Relaxed surfaces of LaBaPd2 (P4/mmm)

Miller indices refer to the conventional cell with roughly a = 3.9 Å, c = 7.3 Å. A slab's termination, or an adsorbate's site, needn't be the most stable one. Unless it was free, the lattice is the bulk crystal's, which may come from another functional.

A (001) slab (4 Ba, 4 La and 8 Pd atoms), relaxed in r2SCAN:
16
Lattice="5.3169 0 0 0 5.3169 0 0 0 31.0549" pbc="T T F"
Ba 0 0 8.259
Pd 2.658 0 10.238
Pd 0 2.658 10.238
La 2.658 2.658 11.423
La 0 0 11.935
Pd 2.658 0 13.261
Pd 0 2.658 13.261
Ba 2.658 2.658 15.341
Ba 0 0 15.714
Pd 2.658 0 17.794
Pd 0 2.658 17.794
La 2.658 2.658 19.12
La 0 0 19.632
Pd 2.658 0 20.817
Pd 0 2.658 20.817
Ba 2.658 2.658 22.796

A (214) slab (9 Ba, 9 La and 18 Pd atoms), relaxed in r2SCAN:
36
Lattice="8.4068 0 0 3.3627 10.169 0 0 0 26.6677" pbc="T T F"
Ba 7.013 0.326 8.244
Pd 10.669 7.382 8.299
La 8.535 5.499 8.446
Pd 6.231 4.025 9.083
Pd 7.806 8.33 9.238
Ba 3.29 1.576 9.334
La 4.991 6.821 9.342
Pd 2.471 4.953 10.048
Pd 4.202 9.587 10.487
La 10.071 7.756 11.03
Ba 8.346 2.703 11.078
Pd 7.365 6.016 11.109
Pd 5.791 0.433 11.541
Ba 4.963 3.819 12.07
La 6.748 8.869 12.058
Pd 4.329 7.117 12.263
Pd 2.57 1.445 12.721
Ba 1.681 4.923 13.334
La 3.363 10.008 13.334
Pd 9.199 8.402 13.946
Pd 7.44 2.73 14.404
La 5.022 0.978 14.61
Ba 6.807 6.028 14.598
Pd 5.978 9.414 15.126
La 1.698 2.091 15.638
Pd 4.404 3.831 15.558
Ba 3.424 7.144 15.59
Pd 7.568 0.26 16.181
Pd 9.299 4.894 16.62
La 6.778 3.026 17.326
Ba 8.479 8.27 17.333
Pd 3.964 1.516 17.43
Pd 5.538 5.821 17.584
La 3.234 4.348 18.222
Pd 1.1 2.464 18.368
Ba 4.757 9.521 18.424

A (102) slab (6 Ba, 6 La and 12 Pd atoms), relaxed in r2SCAN:
24
Lattice="3.7596 0 0 0 10.7106 0 0 0 29.6989" pbc="T T F"
Ba 0 2.765 8.1
La 0 7.964 8.117
Pd 1.88 10.166 8.337
Pd 1.88 5.551 8.622
Pd 1.88 7.942 10.432
Ba 0 0.076 10.869
Pd 1.88 3.086 10.884
La 0 5.479 10.927
La 0 2.723 13.431
Pd 1.88 5.092 13.36
Ba 0 8.158 13.519
Pd 1.88 0.294 13.876
Pd 1.88 2.652 15.823
Ba 0 5.498 16.18
La 0 0.222 16.268
Pd 1.88 8.564 16.339
Ba 0 2.869 18.83
La 0 8.177 18.772
Pd 1.88 10.57 18.815
Pd 1.88 5.714 19.267
Pd 1.88 8.105 21.077
Pd 1.88 3.49 21.362
Ba 0 0.181 21.599
La 0 5.692 21.582
